Relaxed point defects in WAlNa2O5F (Imma)

Each is one defect in a periodic cell, named by the atoms that it adds and removes. Nearby atoms may have rearranged, and its site needn't be the most stable one. Unless it was free, the lattice is the bulk crystal's, which may come from another functional.

One interstitial He atom (Al2F2HeNa4O10W2), relaxed in r2SCAN with the lattice free:
21
Lattice="6.8992 0 0 -3.4496 3.8086 -4.8 3.4496 3.8083 4.7997" pbc="T T T"
W 3.45 3.682 -4.558
O -2.127 4.536 -3.562
O 2.127 4.536 -3.562
F 3.45 5.876 -1.643
O 1.32 4.531 -1.128
O 5.579 4.531 -1.128
O 0 2.053 -0.922
Na 3.45 3.908 -0.185
W 0 3.677 -0.124
Na 3.45 0.206 0.241
He 3.45 5.783 1.034
O 6.899 5.871 1.057
O 1.343 3.396 1.19
O 5.556 3.396 1.19
F 3.45 2.073 1.743
Al 5.175 2.074 2.458
Al 8.623 2.074 2.458
Na 5.174 5.266 2.459
Na 8.624 5.266 2.459
O 4.793 3.396 3.725
O 9.005 3.396 3.725
